Relaxed structures: amorphous Si70Y30 oxynitride with 70% N

A learned potential made each cell by melting and quenching, and DFT then relaxed it at 0 K.

A cell of the glass, with its volume free (N41O18Si30Y13), relaxed in r2SCAN+rVV10:
102
Lattice="10.7726 0 0 0 10.7726 0 0 0 10.7726" pbc="T T T"
O 0.08 3.051 0.054
Si 4.036 4.042 0.163
N 7.627 0.532 0.344
Y 7.141 3.748 0.532
Si 2.141 6.488 0.564
N 2.822 2.944 0.658
Si 9.694 6.422 0.726
N 9.047 4.861 0.867
N 1.689 0.839 1.111
Si 3.41 1.355 1.256
Si 10.02 3.571 1.327
N 0.584 6.2 1.357
O 3.8 9.733 1.407
N 5.076 4.188 1.548
Si 7.146 7.617 1.464
N 8.827 7.637 1.584
N 3.135 7.134 1.736
N 9.874 10.522 1.688
Si 8.435 0.705 1.894
O 6.192 8.778 2.025
O 6.736 6.12 2.11
N 9.064 2.352 2.174
Si 0.684 0.105 2.272
Si 2.836 8.767 2.275
N 1.296 9.318 2.446
N 0.327 3.749 2.71
N 4.055 1.464 2.798
Si 5.692 5.084 2.852
Si 0.518 5.436 2.915
Y 10.169 8.382 3.134
N 7.47 0.255 3.208
Y 5.215 10.347 3.332
Si 3.316 6.691 3.373
Y 3.115 3.324 3.542
Si 10.189 2.455 3.563
N 0.468 1.057 3.774
N 4.557 5.733 3.855
N 1.928 5.787 3.891
N 3.423 8.355 3.875
N 10.2 6.215 4.005
O 6.515 4.129 4.144
O 8.895 9.003 4.673
Si 7.819 10.279 4.661
N 9.679 3.066 5.069
Si 0.803 6.406 5.122
Y 8.603 5.244 5.309
Si 2.565 8.915 5.29
N 6.364 9.555 5.328
N 2.655 10.596 5.335
Si 1.362 0.907 5.368
O 7.049 6.776 5.443
Si 5.863 3.197 5.52
N 1.062 8.044 5.533
O 6.272 1.661 5.625
N 1.841 2.607 5.624
N 4.224 3.588 5.61
O 8.564 0.284 5.86
Si 0.321 3.357 6.041
Y 5.038 5.798 6.074
N 0.471 5.088 6.18
Si 6.948 8.229 6.193
O 3.754 8.512 6.395
N 0.315 0.729 6.705
Y 10.065 9.533 6.652
Si 3.181 2.891 6.811
Y 8.301 2.076 6.864
N 6.607 4.054 6.883
Y 4.892 10.657 6.88
O 8.198 8.448 7.243
O 5.858 7.682 7.412
O 9.108 5.587 7.579
N 3.86 1.64 7.701
N 10.526 3.187 7.701
Si 10.6 4.956 7.789
N 3.689 6.356 7.83
O 2.596 3.969 7.908
Si 4.206 7.934 7.889
Si 0.005 1.441 8.236
Si 6.456 3.873 8.633
O 0.391 8.962 8.635
N 9.219 0.649 8.727
Si 2.623 5.403 8.672
N 0.932 5.918 8.686
N 6.197 0.665 8.759
Y 7.778 6.905 8.803
N 4.156 9.212 8.924
Si 4.744 1.652 9.178
N 7.711 2.866 9.223
N 1.259 1.258 9.323
Si 0.474 7.454 9.276
Si 7.708 1.177 9.493
O 6.7 5.235 9.507
N 5.05 3.333 9.615
Y 2.35 10.116 9.907
N 9.742 7.266 9.99
O 1.731 7.771 10.342
N 3.023 5.363 10.368
N 4.125 0.824 10.54
Y 9.328 9.607 10.503
O 6.974 7.957 10.574
Si 1.415 2.132 10.748
Y 5.588 9.827 10.653

A cell of the glass, with its volume free (N41O18Si30Y13), relaxed in r2SCAN+rVV10:
102
Lattice="10.8366 0 0 0 10.8366 0 0 0 10.8366" pbc="T T T"
N 5.652 6.264 0.014
Si 2.304 1.363 0.346
O 5.25 9.494 0.592
Y 9.381 6.264 0.712
N 9.635 0.023 0.768
N 6.358 3.617 0.947
Si 9.233 9.124 0.925
O 1.674 4.986 1.017
Si 6.777 10.273 0.978
N 2.731 8.542 1.077
N 3.359 0.369 1.353
Si 6.163 5.462 1.392
N 10.503 8.126 1.418
N 1.167 1.641 1.644
Si 3.932 9.613 1.649
N 7.722 9.118 1.801
N 6.421 0.793 1.914
O 7.637 5.877 1.973
Si 1.217 8.449 2.031
Si 10.661 0.5 2.055
Si 6.459 2.433 2.258
O 10.353 5.378 2.481
Si 2.168 0.535 2.619
Si 1.164 5.416 2.572
N 1 10.095 2.552
N 5.062 5.389 2.672
O 7.971 2.935 2.839
N 1.628 7.035 3.068
N 4.365 9.432 3.32
N 9.895 0.979 3.477
N 5.402 2.702 3.63
Y 3.933 7.052 3.6
Y 8.529 5.103 3.794
Y 6.798 9.823 3.842
N 1.529 4.462 3.931
Si 8.741 2.042 3.99
Si 5.269 4.404 4.045
N 2.609 0.787 4.228
Si 3.66 10.359 4.677
N 9.557 3.193 4.924
O 6.668 4.739 4.874
N 7.431 1.33 4.976
Si 5.691 1.785 5.093
Y 0.633 1.663 5.167
Si 2.581 4.163 5.151
N 4.067 4.829 5.16
Y 0.631 6.635 5.191
N 7.793 8.343 5.332
N 5.094 0.138 5.489
N 5.092 7.419 5.552
N 0.116 8.744 5.642
N 9.525 5.79 5.82
N 2.911 9.243 5.903
Si 9.28 8.865 6.003
O 9.122 10.477 6.033
Si 9.444 4.18 6.24
O 5.191 2.568 6.401
N 1.929 3.244 6.423
Si 6.585 7.737 6.43
Si 8.113 0.794 6.47
Si 4.207 8.347 6.645
Si 1.264 9.538 6.615
N 1.183 0.417 7.036
Y 5.836 4.624 7.062
N 1.561 5.888 7.136
O 9.191 1.72 7.226
O 8.071 3.934 7.331
Si 5.425 10.682 7.277
N 5.651 8.996 7.419
O 6.912 0.516 7.494
Si 1.206 4.261 7.64
O 9.22 8.333 7.593
N 10.365 3.913 7.721
N 6.957 6.677 7.71
O 3.402 7.811 8.011
Y 2.912 1.916 8.11
O 4.093 5.317 8.18
Y 9.067 6.101 8.2
Si 2.812 6.283 8.191
Si 9.06 2.922 8.304
N 0.816 9.131 8.44
N 4.338 0.25 8.506
Si 0.597 0.071 8.631
Si 9.874 9.035 8.927
N 9.769 10.752 8.984
N 5.898 3.375 9.178
N 1.84 3.944 9.197
Y 6.508 7.922 9.622
N 1.696 0.606 9.776
N 8.529 2.373 9.836
O 2.404 6.422 9.8
Y 2.783 9.255 9.764
O 10.711 5.757 9.924
O 8.168 4.976 9.992
Y 5.463 1.336 10.135
N 8.944 8.269 10.145
Si 8.762 0.628 10.205
Si 7.215 3.665 10.209
Si 1.331 5.188 10.247
N 7.242 10.686 10.243
Y 4.257 4.558 10.276
O 3.46 2.373 10.554

A cell of the glass, with its volume free (N40O16Si29Y12), relaxed in r2SCAN+rVV10:
97
Lattice="10.6198 0 0 0 10.6198 0 0 0 10.6198" pbc="T T T"
Y 4.104 9.061 0.198
N 8.506 9.251 0.154
O 2.233 10.236 0.204
Y 0.062 9.836 0.292
N 6.791 4.286 0.474
Si 2.159 1.109 0.822
Si 5.359 5.071 0.904
O 6.075 9.083 0.885
Si 4.499 2.059 0.983
N 5.855 1.153 1.058
N 9.437 3.605 1.062
N 1.605 3.877 1.118
N 0.528 1.462 1.181
N 4.304 3.743 1.222
Y 9.671 6.409 1.381
N 0.614 8.04 1.434
Si 7.541 8.995 1.573
Si 7.838 3.681 1.667
Si 0.234 3.093 1.84
N 3.211 1.625 2.223
Si 2.886 3.577 2.176
N 7.891 7.527 2.262
N 5.322 5.964 2.429
N 3.225 9.358 2.418
Si 6.594 1.002 2.614
O 2.684 6.838 2.63
Si 1.869 8.291 2.561
O 7.966 5.041 2.7
N 7.822 10.337 2.658
N 7.261 2.562 2.86
Si 6.938 6.371 2.935
Si 3.68 0.093 3.271
O 0.323 3.65 3.426
Si 3.843 6.064 3.452
N 3.132 4.439 3.585
N 5.353 0.345 3.7
O 10.196 0.336 3.986
O 10.331 6.269 4.085
N 1.11 8.715 4.108
Si 8.666 10.234 4.187
Y 6.989 3.986 4.577
O 6.825 6.206 4.55
Si 10.585 4.712 4.653
N 2.712 0.036 4.767
Si 0.911 10.337 4.766
Si 10.472 7.766 4.894
N 3.967 6.669 5.047
N 9.009 8.723 5.03
Si 2.734 3.946 5.163
O 9.191 4.119 5.229
Si 5.921 0.203 5.381
N 7.669 0.469 5.392
O 2.346 2.406 5.368
N 1.301 4.742 5.811
N 4.299 4.099 5.91
Si 3.218 1.177 5.968
N 4.909 1.481 6.032
Y 2.933 8.436 5.97
Y 7.123 7.505 6.209
N 0.72 7.605 6.319
N 5.414 9.399 6.259
Si 4.338 5.712 6.408
N 0.512 10.599 6.408
N 6.831 3.417 6.75
Y 8.806 2.696 6.841
Si 5.23 2.951 6.848
Y 8.972 10.144 7.129
O 8.667 6.426 7.181
N 5.619 6.142 7.447
Si 1.472 5.181 7.519
N 2.856 0.783 7.605
N 3.089 5.859 7.71
Si 0.516 7.815 7.927
Si 1.373 10.613 7.868
Si 5.491 9.331 7.996
N 7.221 8.931 8.318
O 1.654 8.986 8.302
O 1.397 3.762 8.403
N 4.698 2.915 8.466
N 9.087 4.103 8.534
Si 9.375 5.766 8.505
N 0.458 6.198 8.525
O 8.566 1.242 8.555
N 4.321 8.269 8.643
O 9.835 8.626 8.638
Si 4.452 6.621 8.654
Si 4.052 1.343 8.778
Y 6.81 4.636 8.839
N 5.166 0.087 8.978
O 0.465 0.638 9.027
Si 8.329 8.184 9.437
Y 10.373 2.692 9.664
Y 3.093 4.12 9.767
N 8.554 6.551 9.823
Y 7.102 0.356 9.975
N 4.678 5.831 10.137
N 3.324 1.796 10.308

A cell of the glass, with its volume free (N41O18Si30Y13), relaxed in r2SCAN+rVV10:
102
Lattice="10.7859 0 0 0 10.7859 0 0 0 10.7859" pbc="T T T"
Si 3.446 2.477 0.048
Y 7.328 2.484 0.101
N 8.15 9.719 0.058
N 10.597 0.401 0.222
N 2.138 3.419 0.451
Si 8.14 8.063 0.758
O 5.67 5.712 0.875
Si 0.48 6.906 0.93
Si 4.812 0.037 1.053
N 9.588 7.32 1.24
O 1.5 8.313 1.191
O 3.895 1.455 1.261
O 9.198 2.546 1.447
N 6.365 0.69 1.475
Si 7.544 10.282 1.589
Si 10.031 1.099 1.663
Si 2.149 4.354 1.891
N 0.868 5.535 1.909
O 6.333 3.524 1.982
N 3.982 9.777 2.074
N 7.261 8.685 2.155
Si 5.473 4.93 2.289
O 8.817 0.149 2.388
Si 2.597 8.825 2.356
N 3.783 4.706 2.513
Y 9.657 4.586 2.678
N 0.38 1.105 2.92
O 3.23 7.502 3.087
N 1.943 3.342 3.33
Y 5.352 8.21 3.4
N 6.144 5.91 3.477
Y 3.387 0.695 3.701
Y 6.447 2.067 3.688
N 1.901 9.65 3.691
Y 8.884 8.307 3.771
Si 0.719 2.402 4.016
Si 3.308 4.127 4.09
Si 0.611 10.65 4.15
N 8.945 6.081 4.293
N 5.448 10.754 4.4
N 10.241 3.355 4.455
Si 7.321 5.36 4.542
N 4.352 2.836 4.554
N 7.658 3.698 4.565
N 10.187 9.733 4.801
Y 2.006 7.567 4.933
N 6.879 8.553 5.149
N 1.322 1.225 5.18
N 2.986 5.273 5.324
Si 9.002 3.335 5.601
Si 6.398 10.111 5.583
Si 9.701 6.104 5.878
O 6.78 6.02 6.008
O 6.197 2.023 6.164
Si 4.634 2.542 6.184
N 3.664 8.065 6.245
N 0.567 6.265 6.264
Si 7.34 7.557 6.464
N 9.038 7.606 6.518
Si 1.808 5.07 6.591
N 8.883 1.961 6.719
N 9.129 4.682 6.68
Si 1.669 1.874 6.76
Y 9.612 10.224 6.831
N 3.413 1.554 6.941
Y 4.613 6.128 6.897
N 1.385 3.493 7.034
N 7.206 10.618 6.974
O 4.774 3.82 7.236
O 1.773 9.875 7.389
Si 7.194 1.6 7.523
Si 3.149 9.034 7.469
O 0.48 1.235 7.93
N 6.511 7.766 7.919
O 4.321 10.11 7.979
N 2.558 5.666 8.071
Si 9.755 2.004 8.263
Si 8.659 4.404 8.314
Si 4.156 0.927 8.358
N 7.291 3.326 8.467
Y 10.176 7.253 8.487
N 5.692 1.582 8.664
Si 5.617 3.571 8.671
N 5.662 5.456 8.99
O 2.814 8.279 8.995
N 10.185 9.396 8.956
N 8.605 0.946 9.066
N 9.861 3.454 9.099
N 8.471 5.89 9.069
Si 6.96 6.593 9.097
Y 6.463 9.739 9.058
Y 1.157 4.118 9.336
Si 2.42 6.714 9.375
O 3.058 1.359 9.583
Y 1.398 10.183 9.647
Si 9.405 10.502 9.997
N 0.869 6.506 10.053
N 4.689 3.53 10.201
Si 4.764 5.277 10.411
O 4.839 10.199 10.382
O 3.456 6.21 10.539
O 7.007 7.531 10.458

A cell of the glass, with its volume free (N41O18Si30Y13), relaxed in r2SCAN+rVV10:
102
Lattice="10.8646 0 0 0 10.8646 0 0 0 10.8646" pbc="T T T"
N 1.031 9.391 0.071
N 9.084 3.898 0.321
Si 2.634 8.979 0.332
Si 3.995 0.79 0.442
O 10.092 1.305 0.619
N 2.502 1.626 0.579
O 5.758 7.239 0.725
N 9.765 7.45 0.665
N 3.408 4.397 0.78
Y 8.386 10.78 0.819
N 1.412 6.181 1.14
Y 5.463 5.249 1.396
O 6.734 3.083 1.632
Y 7.585 7.734 1.705
O 4.857 0.554 1.789
Si 8.359 3.854 1.871
Si 0.076 6.916 1.908
N 3.129 8.815 1.921
Si 2.457 5.112 1.994
N 7.655 5.385 2.393
O 7.072 9.953 2.514
O 1.386 3.985 2.621
Y 0.203 1.386 2.676
N 9.578 3.145 2.895
N 3.735 5.646 3.021
N 10.232 5.795 3.026
N 0.469 8.159 2.993
Y 4.862 9.613 3.035
N 9.381 0.005 3.239
Si 2.007 8.719 3.162
Y 5.1 2.125 3.346
Si 10.803 4.258 3.334
O 1.662 10.34 3.588
Si 8.662 5.924 3.659
Si 7.785 10.86 3.79
N 5.735 7.66 3.875
O 7.022 1.421 4.018
N 8.455 7.571 4.008
Si 4.241 6.819 4.077
N 1.94 1.955 4.254
N 4.305 0.346 4.516
N 2.985 8.041 4.476
Y 10.104 9.125 4.545
Si 2.614 0.455 4.554
O 5.298 3.787 4.873
Si 7.081 8.062 4.885
O 8.516 4.908 5.003
N 0.309 4.167 5.051
N 7.473 9.814 5.223
Si 1.483 2.986 5.523
N 4.24 6.201 5.817
Si 4.286 4.441 5.999
Si 9.824 4.551 5.986
O 2.289 10.562 6
Si 3.011 7.631 6.149
Y 7.012 3.152 6.203
N 2.811 3.716 6.326
N 6.913 7.191 6.365
O 9.262 3.095 6.598
N 0.778 1.955 6.72
Y 4.732 10.723 6.736
O 6.675 1.086 6.763
O 1.683 6.999 6.844
N 10.33 8.607 6.817
Si 7.683 10.645 6.837
N 9.808 5.928 7.05
Si 5.288 7.102 7.012
N 4.234 8.471 7.033
N 9.32 0.328 7.095
Si 1.846 0.701 7.24
Si 8.058 6.357 7.349
Si 10.094 1.896 7.454
N 5.019 3.818 7.508
Si 0.139 7.204 7.471
N 3.349 1.312 7.76
Si 3.416 3.018 7.85
Si 10.347 9.954 7.837
N 7.504 4.853 7.852
N 7.01 9.662 8.051
N 0.966 10.59 8.233
N 5.243 6.394 8.54
Si 5.965 4.836 8.654
O 8.172 7.28 8.79
N 10.175 2.323 9.068
Si 8.052 8.939 9.134
N 2.677 3.646 9.219
N 0.293 7.036 9.188
N 9.646 9.496 9.426
Y 9.349 5.534 9.795
Y 5.231 8.304 9.778
Y 2.302 5.846 9.934
Y 0.909 0.738 10.155
N 6.206 4.316 10.227
O 3.185 7.793 10.21
Si 10.713 8.332 10.319
Si 9.212 2.388 10.429
N 7.665 1.624 10.46
N 4.814 2.078 10.537
O 7.346 9.052 10.63
O 3.782 10.166 10.575
Si 3.288 3.022 10.682
Si 6.39 2.715 10.771

A cell of the glass, with its volume free (N41O18Si30Y13), relaxed in r2SCAN+rVV10:
102
Lattice="10.9231 0 0 0 10.9231 0 0 0 10.9231" pbc="T T T"
N 5.983 3.778 0.081
N 10.007 7.044 0.054
O 3.019 8.435 0.221
N 5.352 6.852 0.294
Si 9.724 2.763 0.439
O 6.675 9.362 0.438
O 2.896 3.837 0.487
N 6.306 1.072 0.685
Si 6.296 5.408 0.687
Si 9.412 5.513 0.657
Si 0.092 0.24 0.993
Y 0.932 8.383 1.028
Si 3.944 7.452 1.133
O 9.51 10.481 1.053
N 0.122 1.945 1.211
Si 6.72 2.656 1.209
N 8.405 2.792 1.517
O 2.806 6.306 1.478
N 3.711 0.653 1.647
Si 2.654 4.7 1.832
Si 5.319 0.792 2.138
N 1.1 10.492 2.241
N 1.047 4.408 2.3
N 6.338 5.14 2.423
N 9.27 5.515 2.364
Y 7.773 9.86 2.402
O 4.243 8.298 2.459
Si 0.683 2.724 2.597
N 5.788 2.463 2.686
Si 2.55 0.393 2.834
Si 8.747 2.486 3.219
N 3.612 4.259 3.211
Si 10.635 4.889 3.23
N 1.938 1.927 3.338
Si 7.823 5.291 3.292
N 5.724 10.571 3.317
Si 5.322 3.988 3.398
N 6.783 8.057 3.358
N 0.567 8.224 3.449
N 8.377 0.911 3.635
N 10.296 3.156 3.641
Si 5.304 8.87 3.582
O 7.919 3.732 3.915
Si 0.824 9.861 3.863
Si 2.845 3.066 4.266
N 2.47 10.341 4.392
N 10.902 5.722 4.633
O 8.707 9.209 4.613
O 4.052 2.171 4.804
N 7.869 6.054 4.841
Si 0.286 7.309 4.803
N 10.762 10.81 4.845
Si 7.512 7.823 4.854
Si 9.086 10.9 4.883
N 5.734 4.134 5.089
N 4.713 8.69 5.128
Y 5.936 1.207 5.186
N 1.737 3.393 5.522
Si 3.566 9.73 5.75
Si 7.205 4.78 5.889
Y 1.448 0.994 6.015
Y 10.443 4.086 6.093
N 8.247 0.425 6.299
N 0.19 7.908 6.342
N 7.174 8.113 6.456
N 4.093 0.235 6.562
N 8.214 3.539 6.646
Si 5.005 4.156 6.684
O 3.531 4.827 6.98
N 2.947 8.687 7.022
Si 8.597 1.858 7.138
Si 2.227 3.806 7.103
Y 5.195 7.554 7.086
Y 9.036 8.83 7.147
O 10.271 2.038 7.268
N 6.193 5.302 7.26
Si 1.299 8.731 7.333
N 5.236 2.689 7.529
Si 4.039 1.465 7.743
N 0.911 10.426 7.708
N 2.514 2.301 7.923
N 0.864 4.416 7.91
O 9.275 6.622 8.427
O 7.727 1.71 8.537
Y 6.988 3.778 8.786
N 1.004 8.291 9.038
Y 0.53 2.481 9.098
Y 0.346 6.143 9.146
O 9.486 9.808 9.116
O 4.169 0.742 9.24
O 5.058 8.638 9.174
Si 0.209 9.875 9.168
Y 3.125 9.699 9.284
O 7.436 7.981 9.46
Si 8.622 6.97 9.883
O 9.569 1.708 10.142
Y 7.963 0.148 10.167
Si 6.082 8.23 10.374
N 0.895 10.576 10.54
N 10.212 4.258 10.716
N 7.824 5.724 10.825
Y 4.137 2.188 10.867
